Relaxed crystal structures

Ba2ZrO4 (I4/mmm), relaxed in PBEsol:
{"group": "I4/mmm", "cell": {"a": 4.172, "c": 13.326}, "sites": [["Ba", "4e", 0, 0, 0.3529], ["Zr", "2a", 0, 0, 0], ["O", "4c", 0, 0.5, 0], ["O", "4e", 0, 0, 0.1583]]}

Sc3AlO6 (Ia-3), relaxed in r2SCAN+rVV10:
{"group": "Ia-3", "cell": {"a": 9.584}, "sites": [["Al", "8b", 0.25, 0.25, 0.25], ["Sc", "24d", 0.9607, 0, 0.25], ["O", "48e", 0.384, 0.1638, 0.3782]]}
